Relaxed point defects in AgBa7Ga5Se15 (P31c)

Each is one defect in a periodic cell, named by the atoms that it adds and removes. Nearby atoms may have rearranged, and its site needn't be the most stable one. Unless it was free, the lattice is the bulk crystal's, which may come from another functional.

One Se vacancy (Ag4Ba28Ga20Se59), relaxed in r2SCAN+rVV10:
111
Lattice="-10.0229 0 0 5.0115 -8.6801 0 0 0 37.3702" pbc="T T T"
Se 0.906 -3.736 0.002
Ba 4.931 -8.669 0.696
Ba -0.944 -8.451 2.821
Ba 2.739 -5.198 2.84
Ba -1.925 -3.724 2.8
Se -5.029 -2.869 2.857
Se 2.707 -8.491 3.333
Se -3.852 -6.824 3.34
Se 0.884 -1.966 3.286
Ga 4.912 -8.665 4.284
Se -0.066 -5.78 4.695
Ga -5.038 -2.866 5.182
Se -2.74 -2.893 6.017
Se -6.175 -0.908 6.022
Se -6.176 -4.791 6.065
Ba 0.912 -3.083 6.313
Ba -2.923 -6.325 6.44
Ba 1.773 -7.916 6.451
Se -0.096 -0.015 6.705
Ga -6.267 -4.073 8.445
Ga -2.805 -3.023 8.438
Ga -6.075 -1.462 8.427
Se -2.017 -8.03 9.226
Se 2.412 -5.976 9.176
Se -0.598 -3.321 9.233
Se -3.801 -1.032 9.329
Ag -0.276 -6.028 9.367
Se -4.124 -4.838 9.357
Ba 4.807 -8.57 9.975
Ba -2.3 -3.435 12.096
Se -0.04 -5.774 12.232
Ba -6.896 -5.098 12.227
Ba -5.961 -0.192 12.176
Se -4.016 -6.721 12.621
Se -8.821 -1.888 12.559
Se -2.238 -0.097 12.632
Ga 0.004 -0.029 13.565
Se -5.044 -2.908 14.008
Ga -0.061 -5.81 14.56
Se -1.18 -7.793 15.373
Se 2.227 -5.81 15.374
Se -1.19 -3.824 15.351
Ba -4.07 -5.636 15.714
Ba -7.888 -2.399 15.699
Ba -3.17 -0.71 15.716
Se -0.022 -0.032 15.989
Ga -0.951 -7.748 17.784
Ga 2.096 -5.628 17.785
Ga -1.26 -4.039 17.765
Se -5.716 -5.45 18.56
Se -2.519 -2.222 18.564
Se -6.908 -1.073 18.562
Se 1.267 -7.673 18.683
Se -2.303 -5.998 18.672
Se 0.923 -3.739 18.672
Ag -5.046 -2.916 18.686
Ba -0.03 -0.023 19.358
Ba -0.93 -8.477 21.492
Ba 2.727 -5.249 21.493
Ba -1.891 -3.699 21.487
Se -5.041 -2.914 21.583
Se 2.77 -8.565 21.973
Se -3.822 -6.853 21.972
Se 0.958 -2.001 21.976
Ga -0.032 -0.019 22.951
Se -0.032 -5.807 23.355
Ga -5.043 -2.912 23.91
Se -6.192 -4.887 24.707
Se -2.756 -2.917 24.703
Se -6.182 -0.93 24.705
Ba 1.841 -8.005 25.063
Ba -2.874 -6.327 25.063
Ba 0.934 -3.084 25.067
Se -0.032 -0.018 25.369
Ga -6.269 -4.673 27.121
Ga -2.904 -3.088 27.116
Ga -5.961 -0.968 27.119
Se -1.897 -7.648 27.911
Se 2.49 -6.489 27.912
Se -0.702 -3.267 27.916
Ag -0.038 -5.802 28.036
Se -4.081 -4.971 28.015
Se -7.312 -2.712 28.02
Se -3.741 -1.046 28.016
Ba -0.042 -0.011 28.716
Ba -6.93 -5.01 30.839
Ba -2.308 -3.464 30.834
Ba -5.949 -0.239 30.837
Se -0.054 -5.797 30.933
Se -4.08 -6.703 31.325
Se -8.845 -1.852 31.327
Se -2.262 -0.148 31.323
Ga -0.051 -0.007 32.302
Se -5.064 -2.903 32.708
Ga -0.053 -5.797 33.26
Se -1.196 -7.778 34.052
Se 2.231 -5.79 34.058
Se -1.2 -3.82 34.053
Ba -4.099 -5.624 34.417
Ba -7.909 -2.378 34.421
Ba -3.19 -0.699 34.413
Se -0.054 -0.007 34.72
Ga -0.977 -7.74 36.464
Ga 2.08 -5.62 36.473
Ga -1.277 -4.028 36.466
Se -5.737 -5.428 37.263
Se -2.539 -2.21 37.253
Se -6.943 -1.051 37.265
Se 1.243 -7.665 37.364
Se -2.323 -5.99 37.365
Ag -5.073 -2.889 37.351
